Relaxed structures from a DFT study of randomly placed Cl atoms on Ir sites in IrAl (Pm-3m); 2.8 per 100 lattice sites, or 6% of the Ir sites

They can include metastable forms, forms that only their symmetry keeps from distorting, and reference structures, such as a clean host or a free molecule. Many lattices were held, and may come from another functional. Learned potentials proposed many of the starting structures, and made any amorphous part.

A periodic cell (106 Al, 6 Cl and 100 Ir atoms), relaxed in PBEsol with the lattice free:
212
Lattice="-0.0013 -12.0168 5.9672 3.0314 -6.0178 -11.954 15.1316 3.0059 2.9838" pbc="T T T"
Al 4.646 -7.435 -10.482
Al 10.535 -4.563 -10.372
Cl 3.04 -8.933 -9.662
Ir 6.198 -9.04 -9.004
Ir 12.193 -5.99 -8.995
Ir 5.946 -5.946 -9.007
Ir 3.045 -12.094 -8.911
Ir 2.926 -5.899 -8.918
Cl 8.897 -6.238 -8.274
Al 4.265 -10.235 -7.682
Al 7.79 -10.437 -7.553
Al 10.705 -7.581 -7.511
Al 13.638 -7.498 -7.487
Al 4.538 -4.467 -7.48
Al 13.628 -4.506 -7.492
Al 7.495 -4.396 -7.491
Al 10.613 -4.441 -7.515
Al 16.525 -4.384 -7.494
Al 4.5 -13.584 -7.445
Al 4.569 -7.517 -7.444
Al 7.346 -7.751 -7.253
Cl 5.939 -11.601 -6.717
Ir 15.043 -2.907 -6.08
Ir 6.045 -15.052 -5.971
Ir 3.001 -15.039 -5.979
Ir 9.176 -12.053 -5.972
Ir 12.173 -12.03 -5.998
Ir 2.901 -8.98 -5.961
Ir 9.199 -8.983 -6.003
Ir 12.176 -9.037 -5.982
Ir 15.13 -9.036 -5.981
Ir 6.126 -5.967 -6.003
Ir 12.037 -6.008 -6.021
Ir 3.11 -5.927 -5.957
Ir 3.04 -2.973 -5.975
Ir 9.066 -2.981 -5.987
Ir 12.087 -2.975 -5.996
Ir 6.038 -2.941 -5.974
Ir 2.909 -12.067 -5.937
Ir 9.111 -5.959 -5.867
Ir 15.031 -6.006 -5.949
Cl 6.035 -9.366 -5.329
Al 16.831 -4.664 -4.712
Al 4.598 -13.431 -4.568
Al 7.495 -13.438 -4.576
Al 13.497 -4.508 -4.555
Al 4.506 -16.509 -4.482
Al 10.616 -13.527 -4.498
Al 13.629 -13.519 -4.518
Al 7.732 -10.627 -4.453
Al 10.636 -10.515 -4.504
Al 13.63 -10.531 -4.489
Al 16.631 -10.528 -4.49
Al 4.49 -7.459 -4.517
Al 7.624 -7.471 -4.477
Al 10.615 -7.513 -4.483
Al 13.576 -7.51 -4.502
Al 16.623 -7.505 -4.506
Al 1.47 -4.562 -4.546
Al 4.565 -4.511 -4.503
Al 7.542 -4.493 -4.489
Al 10.577 -4.473 -4.481
Al 10.592 -1.5 -4.482
Al 16.62 -1.483 -4.456
Al 7.6 -16.554 -4.426
Al 4.348 -10.626 -4.434
Al 13.661 -1.54 -4.434
Cl 15.305 -3.699 -3.234
Ir 15.121 -15.014 -3.098
Ir 6.033 -14.971 -3.021
Ir 12.126 -15.005 -3.023
Ir 3.03 -14.936 -3.015
Ir 9.073 -14.937 -3.019
Ir 6.051 -11.988 -3
Ir 9.141 -11.998 -2.966
Ir 12.12 -12.016 -3.004
Ir 15.128 -12.026 -3.007
Ir 3.027 -9.008 -2.956
Ir 9.084 -9.004 -2.992
Ir 12.084 -9.021 -2.988
Ir 15.055 -9.034 -3.003
Ir 6.052 -6.092 -2.996
Ir 15.03 -6.128 -2.957
Ir 3.03 -5.995 -2.975
Ir 9.084 -5.995 -2.96
Ir 12.077 -5.998 -2.988
Ir 6.029 -3.097 -3.027
Ir 3.011 -3.023 -3.025
Ir 9.035 -2.999 -3.006
Ir 12.039 -2.991 -2.979
Ir 2.958 -12.015 -2.948
Ir 6.056 -9.04 -2.879
Al 13.699 -1.585 -1.571
Al 4.539 -13.488 -1.504
Al 7.555 -13.482 -1.514
Al 10.591 -13.513 -1.504
Al 13.61 -13.504 -1.536
Al 16.64 -13.498 -1.509
Al 1.504 -10.499 -1.485
Al 4.526 -10.533 -1.473
Al 7.583 -10.531 -1.483
Al 10.598 -10.512 -1.49
Al 13.613 -10.518 -1.5
Al 16.609 -10.51 -1.501
Al 1.507 -7.505 -1.471
Al 4.548 -7.528 -1.49
Al 7.576 -7.524 -1.491
Al 10.586 -7.515 -1.498
Al 13.584 -7.523 -1.487
Al 16.601 -7.508 -1.498
Al 1.528 -4.522 -1.51
Al 4.562 -4.518 -1.509
Al 7.543 -4.514 -1.515
Al 10.574 -4.489 -1.505
Al 13.569 -4.485 -1.462
Al 4.46 -1.587 -1.505
Al 7.64 -1.56 -1.488
Al 1.523 -1.491 -1.523
Al 10.593 -1.489 -1.508
Al 16.679 -4.484 -1.418
Ir 3.005 -12.007 0.001
Ir 6.052 -11.991 -0.003
Ir 9.095 -12.009 -0.004
Ir 12.116 -12.016 -0.01
Ir 15.12 -11.994 -0.017
Ir 3.03 -9.019 0.016
Ir 6.065 -9.012 0.024
Ir 9.086 -9.02 0.007
Ir 12.103 -9.013 -0.004
Ir 15.107 -9.005 0
Ir 3.06 -6.036 -0.027
Ir 6.072 -6.017 -0.009
Ir 9.09 -6.013 -0.008
Ir 12.095 -6.01 0.003
Ir 15.115 -6.002 0.002
Ir 3.02 -3.035 -0.023
Ir 6.08 -2.986 -0.027
Ir 9.101 -3.01 0.003
Ir 12.097 -2.999 0.004
Ir 3.062 -0.01 -0.026
Ir 9.079 0.005 -0.01
Ir 12.124 -0.02 -0.027
Ir 15.132 -0.018 -0.042
Ir 15.118 -3.004 0.051
Ir 6.063 0.018 0.076
Al 1.501 -13.52 1.482
Al 4.56 -13.468 1.52
Al 7.522 -13.47 1.516
Al 4.579 -10.557 1.543
Al 7.529 -10.569 1.539
Al 1.502 -10.515 1.495
Al 10.62 -10.527 1.487
Al 13.63 -10.518 1.488
Al 16.635 -10.516 1.499
Al 1.506 -7.524 1.511
Al 4.566 -7.527 1.494
Al 7.58 -7.517 1.488
Al 10.6 -7.516 1.484
Al 13.62 -7.503 1.485
Al 1.6 -4.579 1.469
Al 4.603 -4.497 1.466
Al 7.601 -4.532 1.466
Al 10.609 -4.515 1.479
Al 13.631 -4.498 1.503
Al 4.583 -1.475 1.525
Al 10.615 -1.486 1.485
Al 13.625 -1.515 1.483
Al 7.571 -1.44 1.527
Al 10.614 1.49 1.466
Al 13.614 1.505 1.458
Ir 15.152 -0.003 2.839
Ir 2.936 -12.003 2.946
Ir 3.082 -6.029 2.873
Ir 6.218 -3.072 2.878
Ir 9.169 -11.998 2.952
Ir 12.165 -12.026 2.975
Ir 15.149 -11.992 2.97
Ir 3.018 -8.997 2.986
Ir 6.083 -8.973 2.969
Ir 9.11 -9.01 2.969
Ir 12.116 -9.013 2.962
Ir 15.124 -8.983 2.974
Ir 6.087 -6.037 2.986
Ir 9.111 -6.019 2.973
Ir 12.118 -6.012 2.979
Ir 15.127 -6.001 2.987
Ir 9.15 -3.021 2.963
Ir 12.114 -3.021 2.975
Ir 15.137 -2.998 3.038
Ir 12.176 0 2.98
Ir 15.129 2.995 2.984
Cl 6.04 -12.098 3.546
Al 1.507 -10.533 4.484
Al 4.482 -10.452 4.477
Al 7.631 -10.46 4.474
Al 10.614 -10.531 4.46
Al 13.627 -10.524 4.456
Al 4.603 -7.553 4.502
Al 7.591 -7.522 4.474
Al 10.601 -7.522 4.465
Al 13.616 -7.52 4.468
Al 7.619 -4.521 4.471
Al 10.62 -4.514 4.471
Al 13.638 -4.511 4.497
Al 13.553 -1.571 4.498
Ir 12.089 -9.016 5.921
Ir 6.075 -9.034 5.983
Ir 9.093 -9.018 5.975
Ir 15.075 -9.034 5.959
Ir 15.121 -6.063 5.965
Ir 12.125 -6.016 5.96
Al 13.62 -7.518 7.452

A periodic cell (106 Al, 6 Cl and 100 Ir atoms), relaxed in PBEsol with the lattice free:
212
Lattice="-2.9999 12.1186 5.9841 3.0025 -6.068 11.987 14.9664 3.0193 0.0041" pbc="T T T"
Al 1.495 1.509 1.501
Al 4.469 1.484 1.537
Al 7.47 1.487 1.507
Al 10.501 1.484 1.532
Al 7.448 4.601 1.524
Al 10.478 4.564 1.504
Al 13.494 4.552 1.5
Cl -0.607 5.968 2.95
Ir 5.93 -0.073 3
Ir 2.965 -0.039 2.988
Ir 0.047 2.932 3.01
Ir 6.01 2.947 3.023
Ir 14.966 2.945 2.984
Ir 2.995 3.027 3.027
Ir 8.963 3.045 2.975
Ir 11.973 3.104 2.955
Ir 2.915 6.031 3.007
Cl 5.422 6.015 2.971
Ir 9.009 6.067 2.99
Ir 12.021 6.126 2.994
Al 7.448 4.591 4.442
Al 1.516 -1.55 4.488
Al 4.487 -1.532 4.49
Al 1.497 1.478 4.473
Al 4.48 1.492 4.472
Al 7.472 1.493 4.472
Al 13.55 1.539 4.498
Al 10.421 1.615 4.457
Al 13.479 4.512 4.466
Al 1.447 4.562 4.474
Al 10.497 4.552 4.461
Al 1.471 7.52 4.481
Al 7.456 7.529 4.462
Al 10.492 7.557 4.511
Al 10.385 10.54 4.517
Al 7.469 10.617 4.492
Al 4.482 4.464 4.564
Al 13.472 7.477 4.597
Al -1.417 7.557 4.604
Al 4.525 7.622 4.561
Cl 11.957 12.167 5.399
Ir 9.036 0.045 5.919
Ir 2.991 -0.004 5.963
Ir 5.983 -0.002 5.989
Ir 14.977 -0.025 6.024
Ir 0.018 2.991 6.007
Ir 2.981 3.01 6.009
Ir 6 3.023 5.99
Ir 11.987 2.989 5.975
Ir 14.986 3.012 6.003
Ir 8.968 3.06 5.973
Ir 3.012 6.039 5.985
Ir 8.991 6.045 5.986
Ir 11.976 5.971 6.007
Ir 11.998 9 6.022
Ir 0.11 9.061 6.036
Ir 3.049 9.071 6
Ir 6.033 9.09 5.998
Ir 8.98 9.059 5.998
Ir -0.029 12.068 6.033
Ir 2.975 12.102 5.987
Ir 5.938 12.107 5.989
Ir 8.871 12.119 5.983
Ir 11.982 -0.038 6.109
Ir 0.045 6.033 6.1
Ir 6.028 6.055 6.072
Al 7.614 -1.341 7.398
Al -1.55 10.514 7.444
Al 1.498 -1.528 7.488
Al 4.45 -1.465 7.495
Al 1.507 1.504 7.488
Al 4.497 1.541 7.469
Al 10.481 1.545 7.469
Al 13.482 1.505 7.494
Al 7.487 1.552 7.478
Al 1.509 4.532 7.505
Al 10.481 4.526 7.481
Al 13.478 4.516 7.487
Al 4.506 4.556 7.492
Al 7.491 4.555 7.497
Al 10.489 7.54 7.483
Al 13.481 7.544 7.506
Al 1.532 7.551 7.508
Al 4.518 7.551 7.491
Al 7.504 7.554 7.501
Al 1.51 10.576 7.495
Al 4.489 10.58 7.479
Al 7.533 10.642 7.535
Al 13.449 10.614 7.47
Al 10.481 10.673 7.487
Al 10.464 13.53 7.492
Al 10.409 -1.594 7.56
Cl 6.347 -2.989 8.332
Ir 2.985 0.024 8.925
Ir 9.004 0.091 8.894
Ir 5.896 12.113 8.941
Ir 2.967 -3.024 8.983
Ir 11.979 0.018 9
Ir 14.947 -0.007 9.004
Ir 5.954 0.104 8.998
Ir 0.009 3.012 8.982
Ir 3.001 3.037 8.984
Ir 11.985 3.029 8.987
Ir 14.969 3.017 8.986
Ir 5.995 3.085 8.977
Ir 8.993 3.07 8.982
Ir 0.011 6.042 9.042
Ir 3.009 6.038 8.992
Ir 9 6.015 8.991
Ir 11.987 6.034 8.993
Ir 6.003 6.063 9.043
Ir 3.026 9.045 8.973
Ir 9.003 9.003 8.962
Ir 11.993 9.045 8.989
Ir 0.063 9.06 9
Ir 6.002 9.073 8.954
Ir 12.072 12.053 9.009
Cl 8.944 12.131 9.588
Cl 8.639 -3.031 9.654
Al 4.548 -4.484 10.436
Al 4.562 -1.566 10.407
Al 1.516 -1.502 10.463
Al 10.531 -1.471 10.464
Al 13.472 -1.529 10.498
Al 16.496 -1.515 10.504
Al 7.376 -1.331 10.529
Al 1.511 1.509 10.465
Al 4.5 1.543 10.466
Al 7.504 1.542 10.46
Al 10.481 1.531 10.465
Al 13.471 1.508 10.489
Al 1.507 4.544 10.485
Al 7.511 4.535 10.491
Al 10.486 4.548 10.494
Al 13.473 4.525 10.49
Al 4.509 4.551 10.491
Al 4.516 7.546 10.475
Al 1.506 7.55 10.488
Al 7.512 7.562 10.482
Al 10.474 7.558 10.482
Al 13.471 7.564 10.479
Al 7.425 10.512 10.477
Al 10.552 10.514 10.482
Al 4.497 10.61 10.453
Al 13.498 10.582 10.499
Ir 3.038 0.03 11.872
Ir 9.026 0.016 11.87
Ir 14.966 6.057 11.937
Ir 2.995 9.074 11.877
Ir 3.011 -5.98 12.008
Ir 3.023 -2.969 11.96
Ir 5.993 -3.049 12.006
Ir 11.962 -3.028 11.994
Ir 14.965 -3.015 12
Ir 5.964 0.043 12.023
Ir 11.992 0.013 11.988
Ir 14.967 -0.015 11.967
Ir 3.015 3.048 11.964
Ir 5.993 3.03 11.975
Ir 9.006 3.045 11.982
Ir 11.975 3.021 11.988
Ir 14.981 3.019 11.981
Ir 0.005 6.041 12.005
Ir 3.008 6.048 11.99
Ir 6.041 6.011 11.985
Ir 8.99 6.066 11.999
Ir 11.982 6.056 11.976
Ir 0.019 9.076 11.994
Ir 5.964 9.058 11.956
Ir 8.981 9.085 11.986
Ir 11.994 9.06 12
Ir 8.995 -3.059 12.112
Al 7.453 -1.58 13.427
Al 16.468 1.43 13.389
Al 1.516 1.567 13.388
Al 7.506 1.564 13.415
Al 4.614 7.408 13.44
Al 4.46 -1.502 13.509
Al 4.437 1.467 13.53
Al 10.437 1.455 13.525
Al 13.487 1.507 13.488
Al 1.521 4.537 13.489
Al 4.512 4.495 13.505
Al 7.507 4.518 13.505
Al 13.457 4.532 13.467
Al 10.487 4.556 13.488
Al 1.459 7.523 13.504
Al 10.482 7.577 13.491
Al 13.484 7.563 13.498
Al 10.483 10.587 13.491
Al 13.476 10.595 13.499
Al 7.433 7.635 13.557
Ir 14.988 6.015 14.864
Ir 6.012 2.933 14.987
Ir 3.005 3.038 14.999
Ir 11.949 3.009 14.971
Ir 9.025 3.087 14.98
Ir 14.867 3.07 15.001
Ir 0.013 6.032 15.003
Ir 3.008 6.024 14.984
Ir 6.028 5.956 14.971
Ir 8.996 6.093 14.969
Ir 11.99 6.058 14.963
Ir 9.016 9.107 14.979
Ir 11.998 9.099 14.976
Al 4.527 4.484 16.479
Al 7.507 4.513 16.477
Al 1.577 4.597 16.473
Al 7.532 7.519 16.474
Al 10.467 7.58 16.485
Al 13.393 7.638 16.493
Al 4.386 7.407 16.563

A periodic cell (106 Al, 6 Cl and 100 Ir atoms), relaxed in PBEsol with the lattice free:
212
Lattice="0.0008 -6.0272 12.0249 -8.9938 9.0475 6.0152 -11.9797 -9.0372 -3.0051" pbc="T T T"
Al -10.554 -7.624 -1.492
Al -13.496 -7.53 -1.519
Ir -12.001 -9.065 0.006
Ir -14.973 -6.02 0.017
Ir -11.972 -6.024 -0.005
Ir -8.976 -3.013 0.015
Ir -5.98 -2.993 0.004
Ir -8.999 -6.012 0.128
Al -13.471 -7.522 1.485
Al -10.507 -7.547 1.513
Al -16.475 -4.508 1.507
Al -13.478 -4.488 1.492
Al -10.484 -4.49 1.504
Al -7.48 -4.498 1.526
Al -4.477 -4.499 1.484
Al -13.453 -1.498 1.501
Al -10.463 -1.502 1.498
Al -7.489 -1.511 1.513
Al -4.475 -1.512 1.48
Al -1.494 -1.517 1.46
Al -4.5 1.498 1.496
Ir -8.993 -9.06 2.938
Ir -11.945 -2.986 2.932
Ir -2.95 -3.009 2.89
Ir -2.982 0.01 2.933
Ir -11.986 -9.058 3.018
Ir -14.986 -5.979 2.986
Ir -11.973 -5.993 2.977
Ir -8.984 -6.027 3.045
Ir -5.986 -6.023 2.996
Ir -17.974 -3.059 3.011
Ir -14.963 -2.972 3.033
Ir -8.978 -2.999 3.019
Ir -5.97 -3.008 3.019
Ir -14.961 0.02 2.998
Ir -11.952 0.016 3.006
Ir -8.98 0.001 3.019
Ir -5.995 -0.006 2.985
Ir -8.945 3.011 3.012
Ir -5.982 2.975 2.998
Ir -17.992 -0.105 3.059
Al -13.474 -7.484 4.441
Al -13.482 -4.56 4.431
Al -4.49 -4.608 4.433
Al -4.467 -1.428 4.434
Al -10.574 -10.67 4.516
Al -10.564 -7.477 4.472
Al -7.432 -7.459 4.548
Al -16.477 -4.488 4.492
Al -7.492 -4.488 4.532
Al -1.559 -1.553 4.525
Al -19.477 -1.526 4.518
Al -16.487 -1.492 4.507
Al -7.482 -1.488 4.519
Al -13.469 -1.42 4.46
Al -16.406 1.424 4.537
Al -13.458 1.55 4.512
Al -10.467 1.527 4.52
Al -7.473 1.493 4.52
Al -4.49 1.512 4.491
Al -13.469 4.527 4.494
Al -10.465 4.531 4.502
Al -7.469 4.511 4.504
Al -10.511 -4.463 4.567
Al -10.538 -1.533 4.569
Cl -9.077 -8.977 5.441
Cl -3.616 -3.102 5.919
Ir -2.993 0.073 5.909
Ir -11.989 6.045 5.938
Ir -11.996 -12.132 6.038
Cl -14.521 -8.843 6.021
Ir -11.948 -6.185 6.029
Ir -5.97 -6.007 6.029
Ir -14.998 -5.855 6.011
Cl -12.576 -3.119 6.037
Ir -17.998 -3.002 6.014
Ir -6.055 -2.986 6.039
Ir -15.073 -2.898 6.027
Ir -8.989 -2.921 6.021
Ir -17.981 0.022 6.043
Ir -14.949 0.032 6.038
Ir -8.987 0.039 6.015
Ir -5.976 -0.009 6.009
Ir -11.962 0.095 6.016
Ir -14.993 3.043 6.015
Ir -8.979 3.027 6.009
Ir -5.989 2.995 5.985
Ir -11.976 3.075 6.022
Ir -8.976 6.027 5.991
Ir -9.011 9.008 6.006
Ir -12.022 -9.222 6.059
Ir -8.97 -5.902 6.052
Al -1.599 -1.652 7.416
Al -10.409 -10.578 7.532
Al -16.447 -7.557 7.471
Al -10.448 -7.574 7.494
Al -4.48 -7.563 7.498
Al -7.542 -7.549 7.47
Al -16.487 -4.502 7.516
Al -10.515 -4.458 7.493
Al -7.495 -4.481 7.53
Al -1.552 -4.533 7.5
Al -19.489 -1.522 7.521
Al -16.478 -1.486 7.538
Al -10.543 -1.524 7.48
Al -7.489 -1.474 7.531
Al -16.474 1.517 7.533
Al -13.471 1.541 7.52
Al -10.486 1.53 7.516
Al -7.489 1.506 7.51
Al -4.464 1.51 7.516
Al -10.475 4.538 7.489
Al -7.485 4.52 7.506
Al -13.53 -10.625 7.575
Al -13.463 -7.493 7.592
Al -13.476 -4.599 7.611
Al -4.484 -4.587 7.597
Al -13.467 -1.415 7.587
Al -4.38 -1.361 7.659
Ir -17.965 -6.076 8.895
Ir -5.992 3.021 8.942
Ir -12.057 -12.077 9.034
Ir -12.003 -9.046 8.995
Ir -5.985 -9.032 9.003
Ir -8.989 -8.938 9.025
Ir -14.991 -6.054 9.042
Ir -3.047 -6.094 9.02
Ir -11.958 -6.017 9.048
Ir -8.996 -5.952 9.027
Ir -6.026 -6.042 9.019
Ir -17.953 -3.008 9.033
Ir -14.927 -3.001 9.008
Ir -8.987 -2.971 9.03
Ir -5.983 -3.002 9.015
Ir -11.989 0.024 9.035
Ir -9.026 0.012 9.012
Ir -6.025 0.017 9.024
Ir -11.973 3.018 9.018
Ir -8.995 3.026 9.01
Ir -8.994 6.023 9.003
Ir -15.014 -9.05 9.121
Ir -3.008 -3.093 9.101
Ir -11.949 -2.989 9.114
Ir -15.001 0.029 9.06
Cl -8.914 -12.058 9.682
Al -13.504 -10.542 10.532
Al -10.548 -10.472 10.501
Al -7.416 -10.453 10.518
Al -13.471 -7.535 10.535
Al -10.468 -7.519 10.514
Al -7.504 -7.512 10.511
Al -4.504 -7.546 10.497
Al -1.525 -4.558 10.529
Al -19.566 -4.517 10.452
Al -16.377 -4.502 10.462
Al -10.465 -4.501 10.54
Al -7.486 -4.498 10.505
Al -4.513 -4.536 10.527
Al -16.41 -1.572 10.547
Al -10.47 -1.506 10.539
Al -7.481 -1.493 10.513
Al -4.46 -1.474 10.514
Al -10.477 1.491 10.527
Al -7.498 1.505 10.496
Al -10.528 4.538 10.548
Al -7.476 4.504 10.503
Al -16.494 -7.527 10.572
Al -13.452 -4.52 10.561
Al -13.462 -1.517 10.565
Al -13.464 1.485 10.557
Cl -17.975 -5.584 11.807
Ir -11.983 -9.025 11.982
Ir -11.906 -6.025 12.035
Ir -8.953 -6.019 12.035
Ir -5.993 -6.033 12.02
Ir -3.008 -6.04 11.998
Ir -8.974 -3.011 12.036
Ir -6.011 -3.015 12.017
Ir -11.923 -0.068 12.028
Ir -8.956 -0.01 12.03
Ir -5.987 -0.003 12.025
Ir -11.949 2.907 12.031
Ir -8.987 2.987 12.013
Ir -9.006 5.997 11.979
Ir -14.973 -9.029 12.09
Ir -14.886 -6.042 12.056
Ir -17.965 -3.063 12.061
Ir -14.979 -3.032 12.059
Ir -11.963 -3.038 12.092
Ir -3.067 -3.032 12.082
Ir -14.916 -0.017 12.059
Al -16.522 -7.489 13.498
Al -13.443 -4.519 13.545
Al -10.452 -4.518 13.542
Al -7.481 -4.522 13.525
Al -16.569 -1.486 13.53
Al -13.453 -1.517 13.536
Al -10.453 -1.515 13.542
Al -7.465 -1.509 13.527
Al -10.48 1.482 13.531
Al -7.466 1.514 13.543
Al -19.455 -4.484 13.648
Al -16.507 -4.478 13.649
Al -4.504 -1.511 13.553
Ir -14.883 -2.994 15.018
Ir -11.977 -0.022 15.007
Ir -8.973 -0.012 15.031
Ir -5.991 -0.04 15.032
Ir -9.07 2.973 15.04
Ir -11.903 -3.014 15.06
Al -10.496 1.495 16.513
Al -7.436 1.548 16.477
